Fr2Li2ZnCuPo4 (C222)

Fr2Li2ZnCuPo4 was built from FrLiZnPo2 (I-4m2; itself a constructed crystal) by replacing 50% of the Zn by Cu in an ordered pattern.

The geometry is from r2SCAN (our DFT code, 600 eV cutoff) under symmetry constraints. Values from the hybrid HSE06 (our DFT code), PBEsol (our DFT code) and the machine-learned potential PET-MAD-S 1.6 follow a separate relaxation.

Computing times, on virtual CPUs of a shared AMD EPYC server
Method | k-points | One run
r2SCAN (our DFT code) | 5×5×5 | 2.5 min on 2 CPUs
PBEsol (our DFT code) | 5×5×5 | 2.9 min on 1 CPU
r2SCAN+rVV10 (VASP) | 5×5×5 | not given
mBEEF (VASP) | 5×5×5 | not given
HSE06 (our DFT code) | 5×5×5 | 2.6 min on 16 CPUs
PET-MAD-S 1.6 | n/a | under 1 s on 1 CPU
One run is the wall time to compute the 10-atom cell from scratch, at fixed geometry with those k-points, plus any analysis of its bands, orbitals and charges, which differs between methods.

Spin-orbit coupling splits the 6p bands of Po by 2 eV or more, so the gaps, masses and densities of states of a method without it are rough. HSE06 tends to make a metal's bands too wide and its moments too large, so a GGA is often nearer to measurement. The density of states is a broadened average over interpolated bands, and can be 20% or more from the value at the Fermi level itself.

The crystal is orthorhombic (C222). Its primitive cell in POSCAR format:
Fr2Li2ZnCuPo4
1.0
4.5287 4.5287 0
4.5285 -4.5285 0
-2.2643 -2.2643 -8.2781
Li Cu Zn Po Fr
2 1 1 4 2
Direct
0 0.25 0.5
0.5 0.75 0.5
0.5 0.25 0.5
0 0.75 0.5
0.6476 0.0037 0.3023
0.1546 0.4963 0.3023
0.8454 0.4963 0.6977
0.3524 0.0037 0.6977
0 0.9981 0
0.5 0.5019 0

Method | Formation energy (eV/atom) | Volume per atom (Å³) | Bulk modulus (GPa) | Density of states within 0.4 eV of E_F (states/eV per atom)
r2SCAN | −0.710 | 33.95 | n/a | 0.46
HSE06 | −0.700 | 34.03 | n/a | 0.36
PBEsol | −0.547 | 32.10 | n/a | 0.41
PET-MAD-S 1.6 | −0.701 | 33.72 | 23 | n/a

It has no band gap in r2SCAN, and the states at the Fermi level are mainly Po p. It has none in HSE06 either.

At 0 K, r2SCAN finds no imaginary vibration at the zone centre. Its r2SCAN energy of mixing from FrLiZnPo2 and FrLiCuPo2 in the I-4m2 structure is +12 meV/atom.